Relaxed surfaces of HfZr3O (Pm-3m)

Miller indices refer to the conventional cell with roughly a = 4.6 Å. A slab's termination, or an adsorbate's site, needn't be the most stable one. Unless it was free, the lattice is the bulk crystal's, which may come from another functional.

A (100) slab (2 Hf, 2 O and 6 Zr atoms), relaxed in r2SCAN with the first 5 atoms held:
10
Lattice="4.5341 0 0 0 4.5341 0 0 0 21.8011" pbc="T T F"
Hf 0 0 6.342
Zr 2.267 2.267 6.339
Zr 2.267 0 8.517
Zr 0 2.267 8.517
O 2.267 2.267 8.517
Hf 0 0 10.821
Zr 2.267 2.267 10.763
Zr 2.267 0 12.941
Zr 0 2.267 12.941
O 2.267 2.267 13.215

A (100) slab (2 Hf, 2 O and 6 Zr atoms), relaxed in r2SCAN with the first 5 atoms held:
10
Lattice="4.5341 0 0 0 4.5341 0 0 0 21.8011" pbc="T T F"
O 2.267 2.267 6.09
Zr 2.267 0 6.37
Zr 0 2.267 6.37
Hf 0 0 8.517
Zr 2.267 2.267 8.517
O 2.267 2.267 10.734
Zr 2.267 0 10.828
Zr 0 2.267 10.828
Hf 0 0 12.965
Zr 2.267 2.267 12.964

A (100) slab with F added as an adsorbate (1 F, 4 Hf, 4 O and 12 Zr atoms), relaxed in r2SCAN with the first 10 atoms held:
21
Lattice="4.5341 4.5341 0 -4.5341 4.5341 0 0 0 21.8011" pbc="T T F"
O -2.267 2.267 6.09
O 2.267 2.267 6.09
Zr 0 2.267 6.37
Zr -2.267 4.534 6.37
Zr 2.267 4.534 6.37
Zr 0 6.801 6.37
Hf 0 0 8.517
Zr -2.267 2.267 8.517
Zr 2.267 2.267 8.517
Hf 0 4.534 8.517
O -2.264 2.264 10.734
Zr 0.016 2.28 10.795
Zr 2.254 4.518 10.795
O -2.261 6.795 10.764
Zr -2.26 4.532 10.857
Zr 0.002 6.794 10.857
Hf -0.017 0.017 12.898
Zr -2.184 2.184 12.95
Zr -2.205 6.739 13.016
Hf -0.002 4.536 13.071
F -1.09 5.624 14.525

A (100) slab with F added as an adsorbate (1 F, 4 Hf, 4 O and 12 Zr atoms), relaxed in r2SCAN with the first 10 atoms held:
21
Lattice="4.5341 4.5341 0 -4.5341 4.5341 0 0 0 21.8011" pbc="T T F"
O -2.267 2.267 6.09
O 2.267 2.267 6.09
Zr 0 2.267 6.37
Zr -2.267 4.534 6.37
Zr 2.267 4.534 6.37
Zr 0 6.801 6.37
Hf 0 0 8.517
Zr -2.267 2.267 8.517
Zr 2.267 2.267 8.517
Hf 0 4.534 8.517
O -2.267 2.276 10.744
Zr 0.006 2.256 10.846
Zr -2.267 4.542 10.812
Zr 2.267 4.537 10.804
O -2.267 6.798 10.756
Zr -0.006 6.79 10.846
Zr 2.267 2.284 13.004
Zr -2.267 2.361 12.974
Hf 0.016 4.533 12.994
Hf 4.518 4.533 12.994
F 2.267 3.892 14.384

A (211) slab (6 Hf, 6 O and 18 Zr atoms), relaxed in r2SCAN with the first 13 atoms held:
30
Lattice="6.4121 0 0 0 7.8532 0 0 0 26.1062" pbc="T T F"
Hf 0 2.618 11.202
Zr 3.206 2.618 11.202
O 0 6.544 11.202
Zr 1.603 5.235 12.128
Zr 4.809 5.235 12.128
Zr 0 0 13.053
Hf 3.206 0 13.053
O 3.206 3.927 13.053
Zr 1.603 2.618 13.979
Zr 4.809 2.618 13.979
O 0 1.309 14.904
Hf 0 5.235 14.904
Zr 3.206 5.235 14.904
Hf 0 7.795 7.648
Zr 3.206 7.774 7.675
Zr 1.573 2.427 8.389
Zr 4.84 2.427 8.389
O 3.206 1.281 9.401
Zr 0 5.218 9.405
Hf 3.206 5.242 9.368
Zr 1.6 7.819 10.303
Zr 4.812 7.819 10.303
Zr 1.61 7.814 15.826
Zr 4.802 7.814 15.826
Hf 3.206 2.666 16.659
Zr 0 2.534 16.843
O 3.206 6.555 16.818
Zr 1.61 5.097 17.484
Zr 4.802 5.097 17.484
O 0 4.105 18.324

A (111) slab (12 Hf, 12 O and 36 Zr atoms), relaxed in r2SCAN:
60
Lattice="6.4121 0 0 0 11.1062 0 0 0 30.7065" pbc="T T F"
O 0 11.104 7.906
Zr 1.641 0.94 8.761
Zr 4.771 0.94 8.761
Zr 3.206 3.666 8.823
Zr 0 9.22 8.802
Hf 0 3.779 8.919
Zr 1.581 6.509 8.865
Zr 4.831 6.509 8.865
Hf 3.206 9.185 8.967
O 3.206 1.834 10.1
O 0 7.419 10.143
Hf 3.206 5.552 11.317
Hf 0 0 11.441
Zr 1.599 2.776 11.402
Zr 4.813 2.776 11.402
Zr 0 5.56 11.437
Zr 1.602 8.329 11.444
Zr 4.81 8.329 11.444
Zr 3.206 11.094 11.405
O 0 3.699 12.74
O 3.206 9.257 12.761
Zr 0 1.853 14.043
Hf 3.206 1.85 14.036
Zr 1.605 4.621 14.033
Zr 4.807 4.621 14.033
Zr 3.206 7.398 14.035
Zr 1.602 10.189 14.042
Zr 4.81 10.189 14.042
Hf 0 7.406 14.059
O 3.206 5.55 15.342
O 0 0.003 15.365
Hf 3.206 9.253 16.647
Zr 1.601 0.932 16.673
Zr 4.811 0.932 16.673
Hf 0 3.703 16.67
Zr 3.206 3.7 16.664
Zr 1.604 6.47 16.665
Zr 4.808 6.47 16.665
Zr 0 9.261 16.672
O 0 7.402 17.945
O 3.206 1.854 17.967
Zr 1.607 2.777 19.305
Zr 4.805 2.777 19.305
Zr 0 5.565 19.301
Hf 3.206 5.553 19.266
Zr 1.604 8.33 19.262
Zr 4.808 8.33 19.262
Zr 3.206 11.099 19.27
Hf 0 0.001 19.389
O 0 3.719 20.606
O 3.206 9.24 20.563
Hf 0 7.475 21.74
Hf 3.206 1.775 21.787
Zr 1.625 10.15 21.842
Zr 4.787 10.15 21.842
Zr 0 1.887 21.884
Zr 1.565 4.613 21.945
Zr 4.847 4.613 21.945
Zr 3.206 7.439 21.904
O 3.206 5.555 22.8

A (311) slab (8 Hf, 8 O and 24 Zr atoms), relaxed in r2SCAN with the first 14 atoms held:
40
Lattice="6.4121 0 0 3.2061 10.6333 0 0 0 25.9366" pbc="T T F"
Zr 1.603 1.45 11.601
Zr 4.809 1.45 11.601
Hf 3.206 6.767 11.601
Zr 6.412 6.767 11.601
O 0 0 12.285
Zr 3.206 3.867 12.968
Hf 6.412 3.867 12.968
Zr 4.809 9.183 12.968
Zr 8.015 9.183 12.968
O 6.412 7.733 13.652
Hf 3.206 0.967 14.335
Zr 6.412 0.967 14.335
Zr 4.809 6.283 14.335
Zr 8.015 6.283 14.335
Zr 4.808 10.088 7.742
Zr 8.016 10.088 7.742
O 3.206 8.528 8.1
Hf 6.412 1.749 8.832
Zr 3.206 1.953 8.848
Zr 4.811 7.271 9.013
Zr 8.013 7.271 9.013
O 6.412 5.773 9.435
Hf 6.412 9.66 10.242
Zr 1.588 4.381 10.262
Zr 4.824 4.381 10.262
Zr 3.206 9.648 10.282
O 3.206 2.903 10.85
O 3.206 4.838 14.944
Hf 3.206 8.7 15.639
Zr 1.6 3.403 15.663
Zr 4.812 3.403 15.663
Zr 6.412 8.663 15.739
O 6.412 1.97 16.354
Hf 6.412 5.708 16.991
Zr 3.206 5.767 16.952
Zr 1.569 0.636 17.203
Zr 4.843 0.636 17.203
O 6.412 10.018 17.324
Zr 6.412 3.034 18.298
Hf 3.206 3.15 18.253

A (221) slab (14 Hf, 14 O and 42 Zr atoms), relaxed in r2SCAN:
70
Lattice="6.4121 0 0 0 19.2364 0 0 0 25.5795" pbc="T T F"
Zr 3.206 0.305 7.566
Hf 0 19.229 7.693
Zr 1.568 16.676 8.285
Zr 4.844 16.676 8.285
O 3.206 2.276 8.353
Zr 1.635 6.976 8.482
Zr 4.777 6.976 8.482
O 0 11.899 8.684
Zr 3.206 4.3 8.952
Zr 0 13.969 8.957
Hf 0 4.48 9.089
Hf 3.206 14.01 9.067
Zr 1.581 1.626 9.736
Zr 4.831 1.626 9.736
Zr 1.631 11.105 9.69
Zr 4.782 11.105 9.69
O 0 16.067 9.735
O 3.206 6.397 9.874
Hf 3.206 18.21 10.374
Hf 0 8.409 10.585
Zr 0 18.198 10.564
Zr 3.206 8.501 10.669
O 3.206 10.657 11.228
Zr 1.605 15.527 11.221
Zr 4.807 15.527 11.221
O 0 1.105 11.31
Zr 1.608 5.832 11.372
Zr 4.804 5.832 11.372
Zr 3.206 12.839 11.928
Hf 0 12.836 11.965
Zr 0 3.209 12.05
Hf 3.206 3.204 12.055
O 3.206 14.987 12.71
Zr 1.603 0.534 12.79
Zr 4.809 0.534 12.79
Zr 1.603 10.153 12.79
Zr 4.809 10.153 12.79
O 0 5.318 12.869
Hf 0 17.101 13.524
Zr 3.206 17.096 13.529
Hf 3.206 7.469 13.614
Zr 0 7.466 13.651
Zr 1.598 14.474 14.207
Zr 4.814 14.474 14.207
O 3.206 19.2 14.27
Zr 1.601 4.778 14.358
Zr 4.811 4.778 14.358
O 0 9.648 14.352
Zr 0 11.804 14.91
Zr 3.206 2.107 15.016
Hf 3.206 11.896 14.994
Hf 0 2.095 15.206
O 0 13.909 15.705
O 3.206 4.238 15.844
Zr 1.625 18.679 15.843
Zr 4.787 18.679 15.843
Zr 1.576 9.2 15.89
Zr 4.837 9.2 15.89
Hf 0 6.295 16.512
Hf 3.206 15.825 16.491
Zr 3.206 6.337 16.623
Zr 0 16.005 16.627
O 3.206 8.406 16.895
Zr 1.571 13.329 17.097
Zr 4.841 13.329 17.097
O 0 18.029 17.227
Zr 1.638 3.629 17.295
Zr 4.774 3.629 17.295
Hf 3.206 1.077 17.886
Zr 0 0.764 18.014

A (311) slab (16 Hf, 16 O and 48 Zr atoms), relaxed in r2SCAN:
80
Lattice="11.1062 0 0 -3.7021 12.2783 0 0 0 25.9366" pbc="T T F"
O 5.283 11.634 7.756
Zr 0.91 3.639 8.345
Hf 1.958 0.576 8.351
Zr 6.556 3.567 8.404
Hf -0.04 6.7 8.402
Zr 5.563 6.785 8.404
Zr -0.921 9.757 8.367
Zr 7.531 0.58 8.52
Zr 4.733 9.814 8.52
O 5.574 1.665 8.797
O 3.692 7.827 8.797
Zr 6.681 12.051 9.384
Zr 3.697 2.74 9.46
Zr 2.714 5.908 9.469
Zr 1.836 8.888 9.503
Zr 0.915 12.023 9.501
Hf 9.257 2.878 9.573
Zr 8.435 5.894 9.597
Hf 7.449 8.856 9.569
O 1.891 3.924 10.237
O 0.044 10.054 10.283
Hf 5.609 5.043 10.822
Zr 0.954 1.957 10.905
Zr -1.825 11.167 10.92
Zr 6.373 1.955 10.985
Zr 0.021 5.023 10.964
Zr 4.534 8.034 10.986
Zr -0.91 8.107 10.973
Hf 3.671 11.15 11.006
O 7.4 12.276 11.562
O -1.841 6.144 11.677
Zr 9.226 1.125 12.133
Zr 6.46 10.298 12.136
Hf 3.703 1.106 12.231
Zr 2.815 4.199 12.229
Zr 8.307 4.179 12.236
Hf 1.849 7.265 12.248
Zr 7.381 7.252 12.237
Zr 0.965 10.335 12.3
O 7.407 2.229 12.968
O 5.55 8.375 12.969
Zr 0.886 0.269 13.637
Hf 0.002 3.339 13.689
Zr 5.576 3.352 13.699
Zr -0.964 6.405 13.708
Zr 4.65 6.425 13.701
Hf -1.851 9.498 13.706
Zr 6.497 0.306 13.801
Zr 3.732 9.479 13.803
O 3.692 4.46 14.26
O 1.855 10.606 14.375
Hf 5.584 11.732 14.93
Zr 2.761 2.497 14.964
Zr 8.423 2.57 14.951
Zr 1.83 5.581 14.972
Zr 0.897 8.647 15.031
Zr 6.584 8.649 14.952
Zr -0.026 11.715 15.017
Hf 7.348 5.561 15.114
O 1.807 0.55 15.653
O -0.04 6.68 15.7
Zr 4.523 4.71 16.34
Zr 0.015 1.716 16.433
Hf 5.508 1.748 16.368
Hf 3.7 7.726 16.364
Zr -2.766 10.859 16.436
Zr -0.863 4.696 16.468
Zr -1.846 7.864 16.477
Zr 2.574 10.832 16.552
O 9.265 2.777 17.139
O 7.384 8.939 17.14
Zr 8.224 0.79 17.417
Zr 5.426 10.024 17.417
Zr 7.394 3.819 17.532
Hf 1.891 3.904 17.534
Zr 6.401 7.037 17.533
Zr 2.772 0.847 17.57
Zr 0.941 6.965 17.591
Hf -0.107 10.028 17.586
O 3.973 11.248 18.181

A (310) slab (16 Hf, 16 O and 48 Zr atoms), relaxed in r2SCAN:
80
Lattice="9.0681 0 0 0 14.338 0 0 0 26.4704" pbc="T T F"
Zr 2.267 4.854 7.687
Zr 2.267 11.901 7.732
O 2.267 2.772 8.15
O 6.801 2.65 8.246
Zr 4.599 2.877 8.41
Zr 9.003 2.877 8.41
Hf 0.071 9.988 8.36
Hf 4.463 9.988 8.36
Zr 2.267 0.728 9.015
Zr 6.801 7.884 9.028
Zr 2.267 7.984 9.013
Zr 6.801 0.788 9.274
Hf 0.095 5.774 9.598
Hf 4.439 5.774 9.598
O 2.267 12.903 9.634
Zr 4.561 12.851 9.65
Zr 9.042 12.851 9.65
O 6.801 12.956 9.6
Zr 6.801 10.765 10.175
Zr 6.801 3.786 10.266
Zr 2.267 3.521 10.399
Zr 2.267 10.764 10.482
Hf 0.033 1.415 11.1
Hf 4.501 1.415 11.1
Zr 4.541 8.608 11.07
O 6.801 8.634 11.1
Zr 9.061 8.608 11.07
O 2.267 8.601 11.152
Zr 2.267 6.422 11.731
Zr 6.801 6.485 11.803
Zr 2.267 13.618 11.827
Zr 6.801 13.495 11.858
Zr 4.542 4.342 12.423
Zr 9.06 4.342 12.423
O 2.267 4.284 12.532
O 6.801 4.313 12.484
Hf 4.542 11.481 12.491
Hf 9.06 11.481 12.491
Zr 6.801 2.135 13.133
Zr 6.801 9.396 13.188
Zr 2.267 2.166 13.338
Zr 2.267 9.243 13.282
O 6.801 0.017 13.939
Hf 0.008 7.158 13.98
Hf 4.526 7.158 13.98
Zr 0.008 14.298 14.048
O 2.267 14.326 13.987
Zr 4.526 14.298 14.048
Zr 6.801 5.022 14.643
Zr 2.267 5.145 14.612
Zr 2.267 12.154 14.667
Zr 6.801 12.217 14.739
O 6.801 10.038 15.318
Hf 4.567 2.886 15.37
Hf 9.035 2.886 15.37
Zr 0.007 10.032 15.401
O 2.267 10.005 15.371
Zr 4.527 10.032 15.401
Zr 6.801 7.876 15.988
Zr 6.801 0.78 16.072
Zr 2.267 0.516 16.204
Zr 2.267 7.874 16.296
O 6.801 5.736 16.836
Zr 0.026 5.789 16.821
Zr 4.508 5.789 16.821
O 2.267 5.684 16.87
Hf 4.63 12.865 16.873
Hf 8.973 12.865 16.873
Zr 2.267 3.513 17.197
Zr 2.267 10.755 17.443
Zr 6.801 3.574 17.456
Zr 6.801 10.656 17.457
Zr 0.065 1.424 18.06
Zr 4.469 1.424 18.06
Hf 4.605 8.652 18.111
Hf 8.997 8.652 18.111
O 2.267 1.652 18.224
O 6.801 1.529 18.321
Zr 6.801 6.738 18.738
Zr 6.801 13.785 18.783

A (221) slab (7 Hf, 7 O and 21 Zr atoms), relaxed in r2SCAN with the first 15 atoms held:
35
Lattice="6.4121 0 0 3.2061 9.6182 0 0 0 24.8238" pbc="T T F"
Zr 1.603 0.534 10.523
Zr 4.809 0.534 10.523
O 6.412 5.343 10.523
Hf 3.206 7.481 11.278
Zr 6.412 7.481 11.278
O 3.206 0 12.034
Zr 1.603 4.809 12.034
Zr 4.809 4.809 12.034
Zr 3.206 2.137 12.79
Hf 6.412 2.137 12.79
O 3.206 4.275 13.545
Zr 4.809 9.084 13.545
Zr 8.015 9.084 13.545
Zr 3.206 6.412 14.301
Hf 6.412 6.412 14.301
Zr 1.571 1.694 7.651
Zr 4.841 1.694 7.651
O 3.206 6.609 7.917
Zr 3.206 8.657 8.175
Hf 6.412 8.788 8.292
Zr 4.837 5.843 8.972
Zr 7.987 5.843 8.972
O 6.412 1.119 9.053
Hf 3.206 3.109 9.758
Zr 6.412 3.22 9.856
Zr 1.625 3.759 15.09
Zr 4.787 3.759 15.09
O 3.206 8.578 15.058
Hf 3.206 0.994 15.724
Zr 6.412 1.091 15.855
O 6.412 3.147 16.455
Zr 4.791 7.962 16.498
Zr 8.034 7.962 16.498
Zr 6.412 5.146 17.202
Hf 3.206 5.416 17.159
